Relaxed structures from a DFT study of the aqueous equilibrium [Co(OH)2(H2O)4]⁺ ⇌ [Co(OH)3(H2O)3] + H⁺

They can include metastable forms and fragments. Learned potentials proposed many of the starting structures.

A dissolved species (1 Co, 10 H and 6 O atoms, charge +1, singlet), relaxed in B3LYP-D4 in a continuum of water:
17
pbc="F F F"
Co -0.026 0.023 0.008
O 0.172 -1.895 -0.513
O -1.838 -0.27 0.174
O -0.098 1.825 0.392
O 0.169 -0.458 1.876
O 1.96 0.187 -0.11
O -0.18 0.467 -1.874
H 0.54 0.282 2.39
H -2.309 0.56 0.004
H 2.305 -0.012 -0.998
H -0.704 -2.318 -0.515
H -0.978 0.063 -2.262
H -0.877 1.999 0.941
H -0.737 -0.583 2.216
H 0.706 -2.408 0.117
H 2.223 1.107 0.07
H -0.329 1.43 -1.917

A dissolved species (1 Co, 10 H and 6 O atoms, charge +1, singlet), relaxed in B3LYP-D4 in a continuum of water:
17
pbc="F F F"
Co 0.02 -0.032 0.008
O -0.448 0.378 1.846
O -0.446 -1.789 0.313
O -1.885 0.315 -0.488
O 0.453 -0.4 -1.846
O 0.397 1.897 -0.349
O 1.803 -0.228 0.432
H -2.374 -0.526 -0.499
H -0.709 -0.468 2.258
H 0.069 -1.257 -2.107
H -0.201 2.504 0.121
H 1.912 -0.992 1.018
H 0.345 -2.346 0.254
H 1.419 -0.53 -1.882
H 0.341 0.669 2.338
H -1.989 0.687 -1.381
H 1.292 2.117 -0.037

A dissolved species (1 Co, 10 H and 6 O atoms, charge +1, singlet), relaxed in B3LYP-D4 in a continuum of water:
17
pbc="F F F"
Co -0.026 0.019 0.008
O 0.019 -1.869 -0.647
O -1.853 -0.16 0.176
O 0.059 1.763 0.601
O 0.262 -0.582 1.829
O 1.959 0.081 -0.223
O -0.276 0.594 -1.827
H 0.354 0.225 2.37
H -2.187 0.505 0.798
H 2.25 -0.117 -1.13
H -0.853 -2.279 -0.511
H -1.237 0.566 -1.994
H -0.811 2.179 0.504
H -0.549 -1.015 2.156
H 0.649 -2.431 -0.164
H 2.274 0.985 -0.044
H -0.032 1.535 -1.902

A dissolved species (1 Co, 10 H and 6 O atoms, charge +1, singlet), relaxed in B3LYP-D4 in a continuum of water:
17
pbc="F F F"
Co -0.124 0.075 -0.004
O 0.484 -1.791 0.351
O -1.165 -0.605 -1.493
O -0.712 1.761 -0.47
O 0.941 0.787 1.45
O 1.467 0.302 -1.194
O -1.502 -0.222 1.181
H 0.035 -2.151 1.135
H -2.111 0.527 1.088
H -0.46 2.372 0.238
H -1.885 -1.167 -1.153
H 1.476 -0.313 -1.947
H 1.827 0.387 1.512
H -1.61 0.145 -1.927
H 1.437 -1.872 0.533
H 0.486 0.573 2.285
H 1.414 1.192 -1.586

A dissolved species (1 Co, 10 H and 6 O atoms, charge +1, quintet), relaxed in B3LYP-D4 in a continuum of water:
17
pbc="F F F"
Co -0.048 0.026 0.144
O 1.261 1.08 1.495
O 1.474 -0.026 -1.412
O -1.478 -0.902 -1.215
O -0.621 1.66 -0.455
O 0.52 -1.625 0.702
O -1.504 -0.057 1.738
H 1.575 1.922 1.126
H -1.383 1.701 -1.054
H 1.045 -2.168 0.093
H -1.987 -0.9 1.756
H 2.335 -0.345 -1.095
H -1.318 -1.858 -1.274
H -1.395 -0.574 -2.126
H 2.065 0.575 1.702
H 1.644 0.864 -1.762
H -2.186 0.627 1.637

A dissolved species (1 Co, 8 H and 5 O atoms, charge +1, quintet), relaxed in B3LYP-D4 in a continuum of water:
14
pbc="F F F"
Co -0.075 0.057 -0.229
O -0.594 -0.776 1.546
O 1.615 -1.271 -0.12
O -1.704 1.379 0.115
O 1.007 1.526 -0.182
O -0.781 -0.819 -1.625
H 1.951 1.327 -0.295
H -0.485 -0.61 -2.528
H -2.579 0.957 0.092
H 0.068 -1.302 2.027
H 2.066 -1.374 -0.976
H 2.307 -0.982 0.499
H -1.045 -0.219 2.204
H -1.75 2.107 -0.527

A dissolved species (1 Co, 6 H and 4 O atoms, charge +1, quintet), relaxed in B3LYP-D4 in a continuum of water:
11
pbc="F F F"
Co 0.294 0.486 0.277
O 0.744 -0.668 -1.303
O 1.672 0.512 1.408
O -0.416 2.045 -0.213
O -1.106 -0.795 0.926
H 1.244 -0.269 -2.037
H 0.028 -1.194 -1.702
H 2.059 -0.343 1.669
H -1.168 2.027 -0.833
H -1.569 -1.336 0.263
H -1.782 -0.465 1.544

A dissolved species (1 Co, 8 H and 5 O atoms, charge +1, quintet), relaxed in B3LYP-D4 in a continuum of water:
14
pbc="F F F"
Co -0.239 0.395 -0.515
O 1.672 -0.196 -1.297
O -1.945 0.364 0.785
O 0.805 1.148 1.105
O -0.719 1.524 -1.665
O -0.733 -1.58 -0.845
H 2.293 0.545 -1.39
H 2.144 -0.859 -0.766
H -2.118 1.218 1.216
H -1.887 -0.279 1.511
H 0.406 1.07 1.988
H 1.742 0.909 1.201
H -1.376 -2.029 -0.271
H -0.043 -2.23 -1.058

A dissolved species (1 Co, 10 H and 6 O atoms, charge +1, quintet), relaxed in B3LYP-D4 in a continuum of water:
17
pbc="F F F"
Co -0.079 0.438 -0.577
O -1.616 1.427 0.577
O -0.004 1.488 -1.903
O 1.423 1.377 0.671
O -0.186 -0.937 1.174
O 1.368 -1.026 -1.261
O -1.631 -0.896 -1.28
H -1.606 1.142 1.506
H -1.527 2.393 0.604
H 2.242 0.859 0.747
H 1.135 1.529 1.586
H -0.404 -1.857 0.953
H 0.625 -0.986 1.705
H 1.835 -1.481 -0.541
H 2.066 -0.639 -1.815
H -2.34 -1.05 -0.635
H -1.302 -1.78 -1.512

A dissolved species (1 Co, 10 H and 6 O atoms, charge +1, quintet), relaxed in B3LYP-D4 in a continuum of water:
17
pbc="F F F"
Co -0.063 -0.125 -0.047
O -0.16 2.007 0.387
O -0.024 -2.261 -0.348
O -1.965 -0.085 -1.061
O 0.725 0.238 -1.663
O -0.829 -0.455 1.583
O 1.935 -0.218 0.82
H -0.098 2.533 -0.427
H 0.507 -2.51 -1.122
H 1.889 -0.393 1.775
H 1.684 0.119 -1.744
H -0.769 0.224 2.273
H -1.945 0.469 -1.86
H 0.377 -2.733 0.4
H 2.407 0.628 0.741
H -0.995 2.277 0.804
H -2.676 0.284 -0.511

A dissolved species (1 Co, 8 H and 5 O atoms, charge +1, quintet), relaxed in B3LYP-D4 in a continuum of water:
14
pbc="F F F"
Co -0.091 0.174 -0.153
O 1.345 0.141 -1.722
O -1.536 0.466 -1.173
O 1.002 1.373 0.685
O -1.265 -0.102 1.627
O 0.335 -1.797 0.049
H 1.583 1.028 -2.039
H 1.07 -0.353 -2.513
H -1.903 1.365 -1.242
H 0.689 1.642 1.564
H -1.831 0.663 1.827
H -0.74 -0.248 2.432
H 1.212 -2.113 -0.231
H 0.129 -2.239 0.89

A dissolved species (1 Co, 8 H and 5 O atoms, charge +1, quintet), relaxed in B3LYP-D4 in a continuum of water:
14
pbc="F F F"
Co -0.681 -0.027 0.086
O -0.481 -1.062 -1.787
O 0.2 -1.722 0.865
O 0.329 1.53 -0.824
O -2.352 0.11 0.195
O -0.08 0.861 1.949
H 0.437 -1.183 -2.085
H -0.924 -0.601 -2.519
H 0.629 -2.362 0.274
H 0.753 -1.66 1.662
H 0.778 1.354 -1.668
H 0.947 2.05 -0.283
H -0.437 1.756 2.075
H 0.881 0.956 2.059

A dissolved species with 12 outer waters (1 Co, 34 H and 18 O atoms, charge +1, singlet), relaxed in B3LYP-D4 in a continuum of water:
53
pbc="F F F"
Co -0.656 0.003 0.106
O -0.231 -1.926 0.042
O -2.392 -0.388 0.725
O -1.017 1.854 0.139
O -0.005 0.036 1.933
O 1.167 0.365 -0.527
O -1.287 -0.14 -1.722
H 0.985 -0.081 1.998
H -2.6 0.166 1.507
H 1.527 -0.285 -1.205
H -0.832 -2.433 0.651
H -2.259 0.063 -1.768
H -1.927 1.974 -0.174
H -0.206 0.903 2.368
H 0.719 -2.15 0.284
H 1.246 1.266 -0.915
H -0.833 0.465 -2.37
O -2.195 -2.855 1.61
H -2.445 -1.924 1.326
H -2.801 -3.444 1.136
O -0.871 2.495 2.66
H -0.329 3.263 2.895
H -0.933 2.46 1.657
O 2.231 0.218 -4.487
H 2.944 0.872 -4.553
H 1.433 0.732 -4.216
O -0.04 1.458 -3.515
H -0.641 1.885 -4.145
H 0.266 2.172 -2.903
O 0.762 2.927 -1.428
H 0.014 2.704 -0.794
H 1.139 3.777 -1.16
O 0.01 -3.069 -2.489
H -0.64 -2.721 -3.118
H -0.256 -2.693 -1.62
O 2.619 -0.367 2.234
H 2.851 -0.563 3.178
H 3.187 0.37 1.962
O 3.113 -1.002 4.827
H 2.904 -0.28 5.442
H 4.034 -1.232 5.025
O 2.196 -1.367 -2.246
H 1.468 -1.996 -2.459
H 2.326 -0.836 -3.069
O 2.324 -2.46 0.472
H 2.561 -1.733 1.094
H 2.625 -2.152 -0.403
O -3.922 0.183 -1.323
H -3.493 0 -0.432
H -4.229 1.101 -1.28
O -3.187 1.071 3.076
H -2.447 1.716 3.079
H -3.979 1.6 2.895

A dissolved species with 12 outer waters (1 Co, 34 H and 18 O atoms, charge +1, singlet), relaxed in B3LYP-D4 in a continuum of water:
53
pbc="F F F"
Co 0.093 0.42 0.74
O -0.145 -1.385 -0.032
O -1.678 0.474 1.388
O 0.412 2.165 1.38
O 0.573 -0.399 2.417
O 1.959 0.264 0.146
O -0.403 1.104 -0.998
H 1.531 -0.64 2.565
H -2.17 1.19 0.944
H 2.09 0.339 -0.843
H -1.052 -1.745 0.141
H -1.259 0.696 -1.31
H -0.015 2.249 2.246
H 0.187 0.059 3.2
H 0.529 -2.04 0.31
H 2.522 0.966 0.559
H -0.572 2.079 -0.958
O -3.309 2.405 -0.174
H -2.572 3.047 -0.275
H -4.085 2.924 0.086
O 0.486 -1.622 -2.742
H 0.163 -1.508 -1.821
H -0.272 -1.354 -3.316
O 3.042 2.389 1.432
H 2.05 2.439 1.554
H 3.398 2.154 2.302
O 1.83 -3.056 0.624
H 2.166 -3.211 -0.299
H 1.567 -3.928 0.956
O -0.866 3.677 -0.327
H -0.325 3.28 0.421
H -0.374 4.436 -0.673
O -1.739 -0.751 -4.117
H -2.196 -0.335 -3.352
H -1.557 -0.021 -4.729
O -1.231 0.9 3.98
H -1.595 0.768 3.059
H -1.747 0.314 4.554
O -2.828 0.18 -1.739
H -2.985 -0.555 -1.108
H -3.213 0.975 -1.305
O -2.767 -1.647 0.374
H -2.49 -0.841 0.915
H -3.311 -2.211 0.943
O 2.583 -3.27 -1.978
H 2.563 -4.167 -2.345
H 1.838 -2.796 -2.411
O 2.401 0.289 -2.487
H 2.11 1.116 -2.901
H 1.701 -0.376 -2.715
O 3.018 -1.42 2.53
H 3.206 -1.932 3.331
H 2.738 -2.086 1.857

A dissolved species with 12 outer waters (1 Co, 34 H and 18 O atoms, charge +1, quintet), relaxed in B3LYP-D4 in a continuum of water:
53
pbc="F F F"
Co -0.157 0.555 -0.272
O 1.142 1.292 1.24
O 1.311 0.896 -1.816
O -1.644 -0.122 -1.717
O -0.827 2.272 -0.459
O 0.486 -1.163 -0.112
O -1.65 0.055 1.246
H 1.334 2.244 1.094
H -1.723 2.405 -0.82
H 0.06 -1.959 -0.489
H -2.095 -0.76 0.912
H 2.156 0.417 -1.589
H -2.089 -0.921 -1.341
H -1.189 -0.379 -2.559
H 2.011 0.829 1.34
H 1.572 1.846 -1.952
H -2.377 0.734 1.305
O 0.591 -4.612 1.696
H -0.033 -4.893 2.382
H 0.919 -3.725 1.992
O -3.736 1.772 1.249
H -3.536 2.646 1.618
H -3.776 1.909 0.274
O 3.361 -0.242 1.578
H 4.05 -0.034 2.227
H 2.818 -0.978 1.961
O -2.71 -2.075 -0.16
H -2.072 -2.823 -0.279
H -3.6 -2.454 -0.177
O 1.443 -2.057 2.208
H 1.084 -1.737 1.331
H 0.84 -1.622 2.856
O 1.046 3.934 0.36
H 0.805 4.74 0.84
H 0.195 3.508 0.063
O -0.49 -0.695 3.667
H -0.141 0.1 4.098
H -0.926 -0.366 2.846
O -0.639 -3.733 -0.564
H -0.593 -4.388 -1.276
H -0.217 -4.15 0.232
O -3.476 1.91 -1.489
H -2.96 1.123 -1.779
H -3.996 2.203 -2.251
O -0.027 -0.38 -3.857
H 0.603 0.076 -3.25
H 0.373 -1.245 -4.034
O 2.069 3.48 -2.136
H 3.035 3.549 -2.184
H 1.828 3.813 -1.24
O 3.567 -0.425 -1.162
H 3.608 -0.377 -0.178
H 4.376 0.009 -1.473

A dissolved species with 12 outer waters (1 Co, 34 H and 18 O atoms, charge +1, quintet), relaxed in B3LYP-D4 in a continuum of water:
53
pbc="F F F"
Co -0.501 0.203 0.199
O 0.482 1.383 1.69
O 1.388 0.06 -0.922
O -1.528 -0.964 -1.305
O -0.924 1.755 -0.794
O 0 -1.358 1.047
O -2.237 0.326 1.364
H 0.252 2.332 1.572
H -1.822 1.761 -1.202
H 0.543 -1.972 0.51
H -3.033 0.079 0.837
H 2.114 0.403 -0.343
H -1.234 -1.915 -1.368
H -1.477 -0.59 -2.221
H 1.46 1.322 1.558
H 1.362 0.635 -1.72
H -2.419 1.233 1.737
O -3.369 1.711 -2.207
H -2.887 1.206 -2.894
H -3.825 1.024 -1.68
O -1.504 0.23 -3.753
H -1.459 -0.273 -4.58
H -0.687 0.782 -3.713
O 3.637 -1.231 2.585
H 4.273 -1.151 3.312
H 2.743 -1.347 3.01
O -0.625 3.772 0.889
H -0.749 3.162 0.109
H -0.264 4.605 0.553
O -0.718 -3.522 -1.52
H 0.221 -3.389 -1.242
H -1.113 -4.072 -0.827
O 0.621 1.747 -2.939
H 0.995 2.588 -3.242
H 0.036 1.955 -2.156
O 1.771 -2.705 -0.838
H 2.566 -2.918 -0.291
H 1.809 -1.744 -1.029
O 3.077 0.903 1.023
H 3.402 0.166 1.603
H 3.789 1.559 0.976
O -4.075 -0.444 -0.51
H -4.747 -1.139 -0.451
H -3.265 -0.864 -0.887
O -2.729 2.792 2.335
H -2.008 3.311 1.909
H -2.557 2.849 3.287
O 1.113 -1.455 3.491
H 0.643 -1.426 2.614
H 0.902 -2.324 3.863
O 3.905 -3.285 0.777
H 3.888 -2.56 1.448
H 4.764 -3.201 0.335
